Relaxed point defects in Bi2Te6Sr9 (P21/c)

Each is one defect in a periodic cell, named by the atoms that it adds and removes. Nearby atoms may have rearranged, and its site needn't be the most stable one. Unless it was free, the lattice is the bulk crystal's, which may come from another functional.

One interstitial Bi atom (Bi17Sr72Te48, charge +2, atomic moments summing to 0.6 μB), loosely relaxed in r2SCAN+rVV10:
137
Lattice="5.4863 0 9.049 10.924 0 -9.0421 0 35.3533 0" pbc="T T T"
Sr 9.385 6.836 -7.007
Sr 9.434 10.892 -6.97
Te 9.594 21.648 -6.975
Te 9.546 31.347 -7.003
Te 10.869 3.993 -6.596
Te 10.961 13.677 -6.571
Sr 10.939 24.547 -6.578
Sr 10.943 28.474 -6.571
Sr 12.269 0.964 -6.162
Sr 12.317 16.722 -6.187
Sr 12.832 8.864 -5.854
Sr 6.876 22.73 -5.382
Bi 6.7 6.072 -5.28
Te 6.76 11.739 -5.32
Sr 6.86 30.275 -5.283
Sr 8.116 3.006 -4.914
Sr 8.191 14.749 -4.938
Bi 8.687 26.501 -4.791
Te 9.557 0.004 -4.503
Te 9.599 17.69 -4.524
Bi 10.158 8.832 -4.228
Sr 10.991 20.679 -4.099
Sr 10.984 32.291 -4.091
Sr 12.167 5.013 -3.746
Sr 12.283 12.672 -3.712
Te 12.376 23.697 -3.684
Bi 12.36 29.205 -3.679
Te 13.63 2.079 -3.321
Te 13.683 15.624 -3.34
Te 5.464 15.669 -3.296
Te 5.43 2.02 -3.218
Sr 5.802 26.463 -3.191
Sr 14.013 26.473 -3.19
Sr 6.855 18.681 -2.879
Sr 6.833 34.349 -2.851
Te 8.204 21.682 -2.492
Sr 8.121 6.885 -2.386
Sr 8.189 10.848 -2.402
Te 8.219 31.386 -2.432
Te 9.599 13.71 -2.071
Sr 9.592 24.556 -2.058
Te 9.535 4.013 -1.996
Sr 9.574 28.484 -2.05
Sr 2.748 16.722 -1.664
Sr 2.716 0.953 -1.629
Sr 10.928 0.967 -1.632
Sr 10.972 16.722 -1.649
Sr 12.039 8.794 -1.445
Sr 3.55 8.895 -1.421
Te 4.144 19.692 -1.238
Te 12.365 19.69 -1.234
Te 4.119 33.345 -1.207
Te 12.326 33.353 -1.212
Te 13.594 5.979 -0.91
Bi 13.645 11.552 -0.888
Bi 5.39 11.487 -0.823
Sr 5.5 22.72 -0.782
Sr 13.711 22.722 -0.778
Sr 5.498 30.303 -0.849
Sr 13.701 30.312 -0.848
Te 5.354 6.218 -0.627
Sr 6.808 2.964 -0.356
Sr 14.986 2.952 -0.422
Sr 6.811 14.654 -0.425
Sr 15.023 14.676 -0.438
Bi 7.334 26.536 -0.265
Bi 15.544 26.53 -0.262
Te 8.206 0.005 0.032
Te 16.396 0.004 0.007
Te 0.023 17.679 -0.02
Te 8.231 17.67 -0.01
Bi 0.578 8.919 0.169
Bi 9.3 8.802 0.295
Sr 1.437 20.737 0.411
Sr 9.645 20.732 0.414
Sr 1.396 32.357 0.431
Sr 9.61 32.351 0.441
Sr 2.687 12.657 0.726
Sr 10.97 12.677 0.782
Bi 2.803 23.83 0.83
Bi 11.011 23.822 0.831
Te 2.795 29.343 0.844
Sr 2.641 5.001 0.858
Sr 10.944 4.998 0.873
Te 11.006 29.334 0.852
Te 12.285 1.995 1.236
Te 4.061 2.053 1.239
Te 4.081 15.627 1.205
Te 12.319 15.663 1.22
Sr 4.444 26.565 1.327
Sr 12.652 26.555 1.327
Bi 4.669 8.54 1.621
Sr 5.487 18.659 1.623
Sr 13.704 18.676 1.64
Sr 13.677 34.343 1.665
Sr 5.467 34.355 1.658
Sr 7.09 10.8 1.962
Te 6.825 31.353 2.043
Te 6.867 21.633 2.065
Sr 7.315 6.815 2.189
Te 8.255 3.84 2.515
Te 8.275 13.715 2.477
Sr 8.219 24.536 2.461
Sr 8.222 28.474 2.476
Sr 9.615 0.893 2.925
Sr 9.619 16.735 2.869
Sr 10.741 8.906 3.287
Te 2.787 19.689 3.288
Te 10.997 19.699 3.297
Te 10.992 33.301 3.321
Te 2.763 33.355 3.298
Te 4.04 11.354 3.49
Bi 4.019 6.28 3.665
Sr 4.156 22.725 3.662
Sr 4.122 30.316 3.751
Sr 5.476 14.686 4.036
Sr 5.457 3.001 4.094
Bi 5.974 26.491 4.254
Te 6.84 0.001 4.54
Te 6.858 17.653 4.499
Bi 7.741 8.91 4.742
Sr 8.263 20.663 4.938
Sr 8.267 32.28 4.959
Sr 9.565 4.982 5.384
Sr 9.562 12.693 5.385
Te 9.653 23.685 5.359
Bi 9.639 29.197 5.371
Sr 4.134 18.667 6.15
Sr 4.097 34.37 6.166
Sr 5.448 10.857 6.443
Te 5.484 21.67 6.548
Sr 5.459 6.901 6.573
Te 5.489 31.401 6.603
Te 6.829 13.71 6.922
Te 6.834 4.026 7.007
Sr 6.872 24.548 6.982
Sr 6.844 28.491 6.99

Te in place of one Sr atom (Bi16Sr71Te49, charge +2), loosely relaxed in r2SCAN+rVV10:
136
Lattice="5.4863 0 9.049 10.924 0 -9.0421 0 35.3533 0" pbc="T T T"
Sr 9.488 6.772 -6.992
Te 9.587 21.655 -6.968
Te 9.525 31.36 -7.008
Sr 9.61 10.832 -6.894
Te 10.872 3.926 -6.596
Sr 10.926 24.557 -6.582
Sr 10.925 28.486 -6.579
Te 11.001 13.672 -6.512
Sr 12.25 0.908 -6.159
Sr 12.351 16.751 -6.153
Sr 6.87 22.755 -5.375
Bi 6.727 6.171 -5.333
Te 6.838 11.618 -5.326
Sr 6.835 30.298 -5.298
Sr 8.093 2.987 -4.933
Sr 8.23 14.737 -4.924
Bi 8.682 26.51 -4.792
Te 9.607 17.684 -4.51
Te 9.526 35.349 -4.514
Bi 10.579 8.589 -4.28
Sr 10.986 20.695 -4.092
Sr 10.963 32.278 -4.095
Sr 12.169 4.999 -3.743
Sr 12.45 12.697 -3.665
Te 12.358 23.708 -3.68
Bi 12.341 29.211 -3.684
Te 5.374 2.032 -3.291
Te 13.588 2.023 -3.303
Te 5.511 15.696 -3.298
Te 13.71 15.687 -3.272
Sr 5.795 26.482 -3.197
Sr 13.992 26.477 -3.191
Sr 6.868 18.716 -2.874
Sr 6.794 34.35 -2.878
Te 8.2 21.703 -2.485
Sr 8.093 6.742 -2.406
Sr 8.173 10.85 -2.394
Te 8.191 31.402 -2.445
Te 9.661 13.657 -2.067
Sr 9.582 24.573 -2.054
Sr 9.55 28.501 -2.057
Te 9.534 3.947 -2.005
Sr 2.691 0.928 -1.659
Sr 10.904 0.917 -1.635
Sr 10.987 16.735 -1.631
Sr 2.787 16.781 -1.644
Sr 3.759 8.829 -1.318
Sr 12.067 8.779 -1.28
Te 4.165 19.739 -1.232
Te 12.362 19.704 -1.222
Te 4.096 33.336 -1.226
Te 12.308 33.326 -1.211
Te 13.583 5.965 -0.864
Sr 5.489 30.284 -0.854
Te 5.305 6.008 -0.807
Bi 13.799 11.443 -0.798
Bi 5.409 11.541 -0.841
Sr 13.7 22.745 -0.773
Sr 5.502 22.771 -0.777
Sr 13.699 30.277 -0.845
Sr 6.746 2.922 -0.415
Sr 14.955 2.91 -0.425
Sr 6.848 14.681 -0.418
Sr 15.081 14.683 -0.397
Bi 7.315 26.552 -0.269
Bi 15.519 26.556 -0.265
Te 0.044 17.689 0.01
Te 8.247 17.683 -0.001
Te 8.166 35.348 0.01
Te 16.377 35.342 -0.003
Bi 9.125 8.76 0.205
Bi 0.773 8.788 0.336
Sr 1.441 20.763 0.424
Sr 9.645 20.758 0.423
Sr 1.379 32.339 0.423
Sr 9.585 32.344 0.432
Sr 2.61 4.95 0.817
Sr 2.789 12.743 0.826
Sr 11.047 12.683 0.789
Bi 2.792 23.844 0.834
Bi 11.001 23.839 0.837
Te 2.779 29.346 0.836
Te 10.983 29.346 0.844
Sr 10.871 5.004 0.876
Te 4.018 2.007 1.218
Te 12.238 2.016 1.234
Te 4.135 15.714 1.218
Te 12.351 15.65 1.239
Sr 4.428 26.576 1.327
Sr 12.634 26.575 1.332
Sr 5.507 18.717 1.64
Sr 5.437 34.317 1.636
Sr 13.71 18.692 1.65
Sr 13.645 34.338 1.656
Sr 6.818 6.906 2
Sr 6.821 10.851 2.048
Te 6.807 31.35 2.035
Te 6.872 21.673 2.072
Te 8.091 4 2.465
Te 8.322 13.655 2.47
Sr 8.213 24.566 2.463
Sr 8.205 28.48 2.467
Sr 9.539 0.947 2.883
Sr 9.629 16.742 2.873
Te 2.114 8.377 3.029
Sr 10.593 8.9 3.198
Te 2.796 19.716 3.308
Te 10.999 19.708 3.302
Te 2.749 33.324 3.294
Te 10.948 33.343 3.301
Te 4.138 11.759 3.642
Bi 3.965 6.161 3.652
Sr 4.153 22.763 3.672
Sr 4.119 30.282 3.748
Sr 5.379 2.884 4.089
Sr 5.514 14.768 4.082
Bi 5.953 26.51 4.253
Te 6.899 17.711 4.52
Te 6.808 35.33 4.517
Bi 7.694 8.766 4.807
Sr 8.271 20.711 4.947
Sr 8.25 32.266 4.945
Sr 9.501 5.027 5.295
Sr 9.63 12.756 5.389
Te 9.641 23.721 5.362
Bi 9.625 29.208 5.358
Sr 4.153 18.709 6.176
Sr 4.069 34.33 6.168
Sr 5.548 10.953 6.383
Sr 5.401 6.869 6.579
Te 5.481 21.702 6.562
Te 5.476 31.393 6.597
Te 6.772 4.006 6.955
Te 6.917 13.759 6.985
Sr 6.858 24.575 6.991
Sr 6.835 28.494 6.986

Te in place of one Sr atom (Bi16Sr71Te49, charge -2), relaxed in r2SCAN+rVV10:
136
Lattice="5.4863 0 9.049 10.924 0 -9.0421 0 35.3533 0" pbc="T T T"
Te 9.509 21.662 -6.975
Te 9.603 31.338 -7.006
Sr 9.933 7.007 -6.901
Sr 9.332 10.935 -6.824
Te 11.026 3.916 -6.557
Sr 10.891 24.543 -6.597
Sr 10.975 28.473 -6.565
Te 10.81 13.783 -6.519
Sr 12.219 16.692 -6.155
Sr 12.407 0.984 -6.133
Bi 6.931 6.149 -5.382
Sr 6.793 22.693 -5.386
Te 6.601 11.776 -5.284
Sr 6.902 30.301 -5.293
Sr 8.255 3.102 -4.94
Sr 8.057 14.724 -4.905
Bi 8.683 26.508 -4.792
Te 9.481 17.729 -4.507
Te 9.654 35.328 -4.506
Bi 10.397 9.075 -4.192
Sr 10.899 20.659 -4.095
Sr 11.053 32.315 -4.089
Sr 12.458 5.097 -3.747
Sr 12.154 12.443 -3.722
Te 12.308 23.708 -3.683
Bi 12.399 29.201 -3.686
Te 5.544 1.998 -3.282
Te 13.743 1.969 -3.257
Te 5.328 15.693 -3.284
Te 13.533 15.69 -3.291
Sr 5.801 26.45 -3.196
Sr 14 26.458 -3.19
Sr 6.747 18.637 -2.866
Sr 6.916 34.389 -2.869
Sr 8.314 6.935 -2.479
Te 8.118 21.699 -2.485
Sr 8.097 10.825 -2.374
Te 8.273 31.371 -2.442
Te 9.456 13.747 -2.053
Sr 9.614 28.481 -2.065
Te 9.712 4.009 -2.026
Sr 9.535 24.55 -2.045
Sr 2.84 0.989 -1.634
Sr 11.036 1.007 -1.636
Sr 2.637 16.693 -1.639
Sr 10.857 16.669 -1.632
Sr 12.038 8.825 -1.349
Te 4.055 19.72 -1.233
Te 12.26 19.71 -1.224
Te 4.212 33.294 -1.21
Te 12.41 33.309 -1.204
Sr 3.616 8.753 -1.086
Sr 5.561 30.276 -0.853
Te 5.549 6.01 -0.844
Te 13.728 6.029 -0.775
Bi 5.275 11.542 -0.803
Bi 13.548 11.629 -0.808
Sr 5.417 22.69 -0.782
Sr 13.621 22.684 -0.78
Sr 13.762 30.29 -0.85
Sr 6.929 3.021 -0.412
Sr 15.122 3.045 -0.402
Sr 6.652 14.584 -0.405
Sr 14.888 14.634 -0.414
Bi 7.316 26.574 -0.272
Bi 15.521 26.583 -0.268
Te 8.12 17.701 0.005
Te 16.328 17.735 0.011
Te 0.094 35.342 0.012
Te 8.303 35.327 0.013
Bi 0.345 9.409 0.074
Bi 9.14 8.868 0.344
Sr 1.356 20.723 0.422
Sr 9.556 20.706 0.425
Sr 1.471 32.382 0.432
Sr 9.681 32.371 0.433
Sr 2.464 12.46 0.782
Sr 10.818 12.593 0.783
Bi 2.757 23.842 0.832
Bi 10.961 23.832 0.837
Te 2.832 29.329 0.84
Te 11.04 29.322 0.842
Sr 2.945 4.85 0.946
Sr 11.037 5.081 0.879
Te 4.25 1.858 1.245
Te 12.388 1.993 1.231
Te 3.947 15.688 1.207
Te 12.179 15.695 1.252
Sr 4.438 26.55 1.331
Sr 12.644 26.542 1.335
Sr 5.382 18.621 1.635
Sr 13.598 18.636 1.651
Sr 5.589 34.312 1.668
Sr 13.764 34.392 1.66
Te 2.325 7.887 1.77
Te 6.899 31.298 2.044
Sr 6.899 6.87 2.125
Sr 6.692 10.781 2.082
Te 6.788 21.651 2.066
Sr 8.168 24.529 2.445
Te 8.329 3.949 2.465
Te 8.121 13.691 2.494
Sr 8.269 28.447 2.484
Sr 9.686 0.995 2.895
Sr 9.48 16.664 2.887
Sr 10.685 8.876 3.264
Te 2.696 19.724 3.302
Te 10.896 19.704 3.307
Te 2.855 33.297 3.31
Te 11.06 33.31 3.306
Te 3.937 11.767 3.59
Sr 4.079 22.705 3.66
Bi 4.264 5.979 3.801
Sr 4.181 30.294 3.757
Sr 5.572 3.01 4.145
Sr 5.313 14.691 4.07
Bi 5.96 26.5 4.253
Te 6.76 17.722 4.518
Te 6.961 35.29 4.548
Bi 7.8 8.938 4.866
Sr 8.176 20.655 4.945
Sr 8.348 32.292 4.96
Sr 9.712 5.078 5.314
Sr 9.387 12.565 5.43
Te 9.588 23.705 5.359
Bi 9.688 29.189 5.36
Sr 4.028 18.629 6.169
Sr 4.199 34.381 6.184
Sr 5.32 10.932 6.316
Sr 5.546 6.927 6.602
Te 5.399 21.698 6.558
Te 5.557 31.366 6.605
Te 6.72 13.794 6.96
Sr 6.814 24.55 6.999
Sr 6.899 28.477 6.983
Te 7.012 4.005 7.064

Te in place of one Sr atom (Bi16Sr71Te49, charge +1, atomic moments summing to 0.6 μB), relaxed in r2SCAN+rVV10:
136
Lattice="5.4863 0 9.049 10.924 0 -9.0421 0 35.3533 0" pbc="T T T"
Sr 9.538 6.797 -6.968
Te 9.596 21.659 -6.968
Te 9.516 31.352 -7.009
Sr 9.616 10.852 -6.89
Te 10.859 3.902 -6.595
Sr 10.939 24.561 -6.593
Sr 10.912 28.479 -6.567
Te 11.008 13.697 -6.515
Sr 12.249 0.922 -6.159
Sr 12.361 16.742 -6.153
Bi 6.733 6.144 -5.351
Sr 6.88 22.764 -5.377
Te 6.834 11.639 -5.326
Sr 6.819 30.307 -5.3
Sr 8.09 3.002 -4.939
Sr 8.233 14.73 -4.924
Bi 8.669 26.484 -4.795
Te 9.613 17.692 -4.512
Te 9.52 35.337 -4.518
Bi 10.506 8.714 -4.22
Sr 10.994 20.692 -4.092
Sr 10.959 32.28 -4.097
Sr 12.198 5.028 -3.769
Sr 12.435 12.656 -3.673
Te 12.363 23.71 -3.68
Bi 12.34 29.214 -3.687
Te 5.376 2.024 -3.291
Te 13.582 2.012 -3.298
Te 5.51 15.698 -3.298
Te 13.708 15.686 -3.274
Sr 5.79 26.49 -3.196
Sr 13.988 26.485 -3.19
Sr 6.875 18.705 -2.873
Sr 6.787 34.359 -2.881
Te 8.208 21.701 -2.483
Sr 8.101 6.774 -2.431
Sr 8.194 10.859 -2.396
Te 8.186 31.398 -2.45
Te 9.659 13.682 -2.062
Sr 9.549 28.494 -2.072
Te 9.54 3.961 -2.019
Sr 9.583 24.574 -2.043
Sr 2.688 0.944 -1.654
Sr 10.896 0.936 -1.642
Sr 10.994 16.727 -1.633
Sr 2.791 16.764 -1.64
Sr 3.746 8.838 -1.285
Sr 12.079 8.79 -1.278
Te 4.172 19.736 -1.232
Te 12.369 19.706 -1.223
Te 4.091 33.329 -1.224
Te 12.297 33.325 -1.213
Te 13.591 5.969 -0.856
Sr 5.48 30.286 -0.86
Sr 13.688 30.282 -0.853
Te 5.313 6.015 -0.804
Bi 5.426 11.546 -0.836
Bi 13.782 11.481 -0.794
Sr 13.704 22.742 -0.77
Sr 5.506 22.764 -0.774
Sr 6.748 2.945 -0.418
Sr 14.955 2.929 -0.428
Sr 6.849 14.667 -0.416
Sr 15.082 14.673 -0.401
Bi 7.307 26.559 -0.271
Bi 15.511 26.563 -0.267
Te 0.051 17.697 0.01
Te 8.253 17.689 0.001
Te 8.16 35.344 0.005
Te 16.37 35.335 -0.002
Bi 9.136 8.774 0.218
Bi 0.709 8.877 0.257
Sr 1.453 20.758 0.426
Sr 9.656 20.755 0.426
Sr 1.37 32.345 0.422
Sr 9.575 32.349 0.429
Sr 2.786 12.703 0.829
Sr 11.042 12.676 0.792
Bi 2.804 23.834 0.834
Bi 11.01 23.831 0.835
Te 2.768 29.34 0.835
Te 10.972 29.341 0.84
Sr 2.616 4.964 0.861
Sr 10.878 5.018 0.864
Te 4.024 1.994 1.215
Te 12.234 2.005 1.226
Te 4.137 15.708 1.22
Te 12.353 15.663 1.241
Sr 4.424 26.57 1.328
Sr 12.629 26.569 1.332
Sr 5.514 18.703 1.642
Sr 5.431 34.334 1.639
Sr 13.718 18.687 1.65
Sr 13.639 34.347 1.652
Sr 6.843 6.904 2.014
Te 6.795 31.349 2.035
Sr 6.829 10.844 2.061
Te 6.88 21.671 2.074
Te 8.115 3.981 2.459
Te 8.321 13.672 2.475
Sr 8.224 24.567 2.454
Sr 8.192 28.478 2.477
Sr 9.535 0.956 2.882
Sr 9.634 16.737 2.877
Te 1.943 8.132 2.957
Sr 10.616 8.893 3.201
Te 2.805 19.719 3.31
Te 11.01 19.715 3.305
Te 2.74 33.322 3.291
Te 10.939 33.338 3.296
Te 4.131 11.741 3.644
Bi 4.05 6.102 3.671
Sr 4.162 22.765 3.67
Sr 4.102 30.295 3.748
Sr 5.378 2.911 4.093
Sr 5.509 14.74 4.088
Bi 5.945 26.486 4.251
Te 6.902 17.712 4.523
Te 6.807 35.325 4.521
Bi 7.726 8.786 4.815
Sr 8.279 20.704 4.948
Sr 8.243 32.274 4.945
Sr 9.511 5.041 5.296
Sr 9.628 12.73 5.394
Te 9.645 23.721 5.363
Bi 9.622 29.214 5.356
Sr 4.158 18.696 6.176
Sr 4.063 34.345 6.165
Sr 5.543 10.945 6.391
Sr 5.417 6.868 6.574
Te 5.489 21.7 6.564
Te 5.471 31.392 6.595
Te 6.793 3.998 6.978
Te 6.923 13.761 6.99
Sr 6.86 24.575 7.005
Sr 6.832 28.49 6.973

Te in place of one Sr atom (Bi16Sr71Te49, charge -1, atomic moments summing to 0.6 μB), relaxed in r2SCAN+rVV10:
136
Lattice="5.4863 0 9.049 10.924 0 -9.0421 0 35.3533 0" pbc="T T T"
Te 9.511 21.646 -6.968
Te 9.6 31.348 -7.005
Sr 9.86 6.98 -6.9
Te 11.002 3.912 -6.573
Sr 9.388 10.942 -6.627
Sr 10.882 24.543 -6.594
Sr 10.969 28.475 -6.56
Te 10.86 13.774 -6.474
Sr 12.383 0.97 -6.145
Sr 12.25 16.702 -6.133
Bi 6.918 6.149 -5.372
Sr 6.789 22.697 -5.385
Sr 6.896 30.303 -5.291
Te 6.624 11.769 -5.243
Sr 8.238 3.082 -4.939
Sr 8.099 14.731 -4.874
Bi 8.674 26.512 -4.789
Te 9.501 17.712 -4.494
Te 9.641 35.341 -4.508
Bi 10.461 9.005 -4.131
Sr 10.906 20.665 -4.087
Sr 11.049 32.311 -4.088
Sr 12.363 5.118 -3.76
Sr 12.247 12.422 -3.691
Te 12.307 23.703 -3.68
Bi 12.394 29.211 -3.682
Te 5.515 2.022 -3.286
Te 13.722 2.023 -3.286
Te 13.566 15.637 -3.264
Te 5.36 15.686 -3.277
Sr 5.788 26.46 -3.197
Sr 13.992 26.463 -3.186
Sr 6.762 18.654 -2.861
Sr 6.904 34.39 -2.871
Sr 8.302 6.926 -2.463
Te 8.122 21.696 -2.483
Te 8.268 31.384 -2.44
Sr 8.129 10.799 -2.342
Sr 9.607 28.485 -2.062
Te 9.69 4.013 -2.017
Te 9.541 13.685 -2.028
Sr 9.531 24.558 -2.043
Sr 2.809 0.99 -1.664
Sr 11.026 0.998 -1.641
Sr 2.66 16.723 -1.641
Sr 10.882 16.66 -1.619
Sr 12.077 8.785 -1.293
Te 4.063 19.72 -1.232
Te 12.266 19.684 -1.218
Te 4.196 33.32 -1.223
Te 12.405 33.329 -1.206
Sr 3.59 8.761 -1.075
Sr 5.551 30.283 -0.857
Te 5.52 6.031 -0.84
Te 13.709 5.984 -0.796
Bi 5.284 11.516 -0.805
Sr 5.417 22.708 -0.78
Sr 13.618 22.679 -0.776
Sr 13.758 30.289 -0.847
Bi 13.743 11.523 -0.745
Sr 6.909 3.014 -0.425
Sr 15.099 3.011 -0.409
Sr 6.694 14.581 -0.404
Sr 14.957 14.645 -0.381
Bi 7.306 26.576 -0.271
Bi 15.517 26.587 -0.264
Te 0.083 -0.001 0.001
Te 8.136 17.674 0.005
Te 16.349 17.713 0.027
Te 8.291 35.348 0.009
Bi 0.101 9.477 0.053
Bi 9.179 8.881 0.369
Sr 1.362 20.731 0.43
Sr 9.561 20.709 0.427
Sr 1.464 32.377 0.426
Sr 9.677 32.373 0.432
Sr 2.872 4.805 0.847
Sr 2.496 12.53 0.775
Sr 10.89 12.558 0.812
Bi 2.751 23.838 0.839
Bi 10.957 23.824 0.837
Te 2.827 29.337 0.841
Te 11.035 29.331 0.846
Sr 11.03 5.051 0.891
Te 4.218 1.877 1.214
Te 12.372 1.998 1.229
Te 3.973 15.672 1.199
Te 12.22 15.641 1.261
Sr 12.636 26.542 1.336
Sr 4.428 26.553 1.336
Sr 5.395 18.633 1.633
Sr 5.571 34.313 1.65
Te 2.216 7.819 1.711
Sr 13.608 18.632 1.659
Sr 13.756 34.382 1.66
Te 6.892 31.315 2.039
Sr 6.934 6.889 2.076
Sr 6.737 10.786 2.064
Te 6.79 21.647 2.066
Sr 8.165 24.535 2.446
Te 8.289 3.97 2.464
Te 8.172 13.665 2.492
Sr 8.259 28.452 2.484
Sr 9.669 0.991 2.89
Sr 9.506 16.667 2.884
Sr 10.695 8.875 3.303
Te 2.707 19.709 3.314
Te 10.902 19.688 3.309
Te 2.847 33.312 3.303
Te 11.05 33.329 3.304
Te 3.97 11.746 3.554
Bi 4.153 6.112 3.689
Sr 4.08 22.711 3.664
Sr 4.175 30.294 3.757
Sr 5.51 3.019 4.076
Sr 5.342 14.698 4.055
Bi 5.955 26.501 4.258
Te 6.774 17.703 4.513
Te 6.929 35.329 4.525
Bi 7.802 8.868 4.871
Sr 8.178 20.661 4.944
Sr 8.335 32.298 4.952
Sr 9.688 5.095 5.306
Sr 9.435 12.626 5.442
Te 9.583 23.704 5.36
Bi 9.679 29.207 5.358
Sr 5.454 10.96 6.213
Sr 4.042 18.625 6.179
Sr 4.18 34.387 6.173
Sr 5.468 6.975 6.586
Te 5.401 21.685 6.562
Te 5.55 31.381 6.601
Te 6.929 4.044 6.971
Te 6.756 13.809 6.954
Sr 6.806 24.551 7.005
Sr 6.892 28.482 6.983

Bi in place of one Sr atom (Bi17Sr71Te48, charge -3), relaxed in r2SCAN+rVV10:
136
Lattice="5.4863 0 9.049 10.924 0 -9.0421 0 35.3533 0" pbc="T T T"
Te 10.912 17.718 -9.028
Te 9.566 21.656 -6.967
Te 9.533 31.349 -7.021
Sr 9.82 6.94 -6.946
Sr 9.49 10.85 -6.914
Te 10.93 3.898 -6.618
Sr 10.922 24.549 -6.591
Sr 10.913 28.483 -6.575
Te 10.9 13.739 -6.53
Sr 12.335 1.003 -6.16
Sr 12.295 16.677 -6.153
Bi 6.865 6.131 -5.397
Sr 6.844 22.72 -5.379
Te 6.714 11.729 -5.318
Sr 6.821 30.337 -5.31
Sr 8.175 3.09 -4.957
Sr 8.137 14.689 -4.919
Bi 8.664 26.463 -4.796
Te 9.549 17.705 -4.508
Te 9.577 35.334 -4.528
Bi 10.399 8.975 -4.207
Sr 10.954 20.654 -4.089
Sr 10.983 32.329 -4.105
Sr 12.335 5.275 -3.884
Sr 12.244 12.484 -3.703
Te 12.342 23.698 -3.681
Bi 12.343 29.211 -3.699
Te 5.457 2.011 -3.302
Te 13.654 2.009 -3.304
Te 5.41 15.675 -3.287
Te 13.613 15.697 -3.284
Sr 5.778 26.471 -3.201
Sr 13.974 26.479 -3.191
Sr 6.814 18.631 -2.862
Sr 6.842 34.406 -2.886
Sr 8.239 6.914 -2.486
Te 8.167 21.685 -2.483
Te 8.207 31.379 -2.457
Sr 8.168 10.816 -2.392
Te 9.646 4.018 -2.065
Te 9.529 13.743 -2.062
Sr 9.558 28.486 -2.077
Sr 9.563 24.551 -2.041
Sr 10.969 1.031 -1.667
Sr 2.764 1.005 -1.641
Sr 2.724 16.683 -1.619
Sr 10.929 16.669 -1.627
Sr 12.031 8.846 -1.346
Te 4.123 19.717 -1.224
Te 12.321 19.708 -1.218
Te 4.14 33.312 -1.231
Te 12.327 33.329 -1.221
Sr 3.652 8.74 -0.965
Te 5.471 5.984 -0.868
Sr 5.486 30.31 -0.863
Sr 13.687 30.327 -0.868
Te 13.652 6.04 -0.845
Bi 5.368 11.536 -0.808
Bi 13.565 11.643 -0.794
Sr 5.471 22.715 -0.771
Sr 13.672 22.708 -0.77
Sr 15.03 3.044 -0.465
Sr 6.848 3.023 -0.428
Sr 6.737 14.574 -0.399
Sr 14.964 14.623 -0.408
Bi 7.303 26.536 -0.274
Bi 15.496 26.546 -0.266
Te 8.189 17.689 0.014
Te 8.233 35.341 -0.011
Bi 0.55 9.138 0.11
Bi 9.129 8.823 0.331
Sr 1.414 20.72 0.427
Sr 9.613 20.705 0.432
Sr 1.4 32.395 0.408
Sr 9.603 32.384 0.423
Sr 10.961 5.103 0.84
Sr 2.604 12.425 0.834
Sr 10.878 12.613 0.797
Bi 2.784 23.826 0.835
Bi 10.988 23.811 0.835
Te 2.768 29.336 0.83
Te 10.982 29.334 0.828
Sr 2.814 4.964 0.941
Te 4.153 1.921 1.224
Te 12.312 2.01 1.206
Te 4.041 15.673 1.232
Te 12.255 15.696 1.255
Sr 4.413 26.567 1.317
Sr 12.606 26.557 1.337
Sr 5.452 18.626 1.648
Sr 5.504 34.355 1.639
Sr 13.688 34.409 1.639
Sr 13.663 18.643 1.658
Te 6.827 31.312 2.034
Sr 6.789 6.895 2.085
Sr 6.715 10.767 2.121
Te 6.846 21.648 2.077
Te 8.255 3.967 2.432
Bi 2.608 8.002 2.408
Te 8.198 13.683 2.507
Sr 8.206 24.542 2.456
Sr 8.215 28.455 2.477
Sr 9.61 1.016 2.872
Sr 9.557 16.664 2.897
Sr 10.677 8.876 3.251
Te 2.755 19.718 3.312
Te 10.958 19.704 3.316
Te 2.778 33.317 3.283
Te 10.985 33.332 3.288
Te 4.049 11.831 3.693
Sr 4.133 22.731 3.667
Sr 4.107 30.331 3.739
Bi 4.309 5.8 3.83
Sr 5.535 2.922 4.118
Sr 5.427 14.71 4.116
Bi 5.932 26.46 4.247
Te 6.84 17.723 4.54
Te 6.9 35.268 4.534
Bi 7.824 8.907 4.898
Sr 8.283 32.294 4.944
Sr 8.239 20.663 4.957
Sr 9.609 5.11 5.284
Sr 9.479 12.543 5.427
Te 9.622 23.699 5.368
Bi 9.631 29.2 5.356
Sr 4.097 18.642 6.181
Sr 4.111 34.409 6.161
Sr 5.382 10.902 6.458
Sr 5.521 6.92 6.587
Te 5.452 21.697 6.566
Te 5.491 31.379 6.588
Te 6.938 3.997 7.047
Te 6.824 13.769 7.014
Sr 6.844 24.564 7.007
Sr 6.837 28.485 6.97
Te 5.5 35.348 9.036
